Relaxed crystal structures

FeCo4Ge (C2/m), relaxed in r2SCAN:
{"group": "C2/m", "cell": {"a": 8.923, "b": 2.91, "c": 5.577, "beta": 107.99}, "sites": [["Fe", "2a", 0, 0, 0], ["Co", "4i", 0.3319, 0, 0.1611], ["Co", "4i", 0.334, 0, 0.6694], ["Ge", "2c", 0, 0, 0.5]]}

BaCo2Ge2 (I4/mmm), relaxed in r2SCAN:
{"group": "I4/mmm", "cell": {"a": 4.107, "c": 11.963}, "sites": [["Ba", "2a", 0, 0, 0], ["Co", "4d", 0, 0.5, 0.25], ["Ge", "4e", 0, 0, 0.3439]]}

KCo2Ge2 (I4/mmm), relaxed in r2SCAN:
{"group": "I4/mmm", "cell": {"a": 3.94, "c": 12.47}, "sites": [["K", "2a", 0, 0, 0], ["Co", "4d", 0, 0.5, 0.25], ["Ge", "4e", 0, 0, 0.3436]]}

Co2SnGe (P-6m2), relaxed in r2SCAN:
{"group": "P-6m2", "cell": {"a": 3.656, "c": 5.204}, "sites": [["Co", "2g", 0, 0, 0.2276], ["Ge", "1c", "1/3", "2/3", 0], ["Sn", "1f", "2/3", "1/3", 0.5]]}

MnCo2Ge2 (P-3m1), relaxed in r2SCAN:
{"group": "P-3m1", "cell": {"a": 4.008, "c": 4.8}, "sites": [["Mn", "1a", 0, 0, 0], ["Co", "2d", "1/3", "2/3", 0.1723], ["Ge", "2d", "1/3", "2/3", 0.6701]]}

CaCoGe (P4/nmm), relaxed in r2SCAN:
{"group": "P4/nmm", "origin": 2, "cell": {"a": 4.179, "c": 6.559}, "sites": [["Ca", "2c", 0.25, 0.25, 0.6806], ["Co", "2a", 0.75, 0.25, 0], ["Ge", "2c", 0.25, 0.25, 0.1837]]}

MnCoGe (P4/nmm), relaxed in r2SCAN:
{"group": "P4/nmm", "origin": 2, "cell": {"a": 3.738, "c": 5.885}, "sites": [["Mn", "2c", 0.25, 0.25, 0.6856], ["Co", "2a", 0.75, 0.25, 0], ["Ge", "2c", 0.25, 0.25, 0.2439]]}

YCoGe (P4/nmm), relaxed in r2SCAN:
{"group": "P4/nmm", "origin": 2, "cell": {"a": 4.19, "c": 6.354}, "sites": [["Y", "2c", 0.25, 0.25, 0.6949], ["Co", "2a", 0.75, 0.25, 0], ["Ge", "2c", 0.25, 0.25, 0.2032]]}
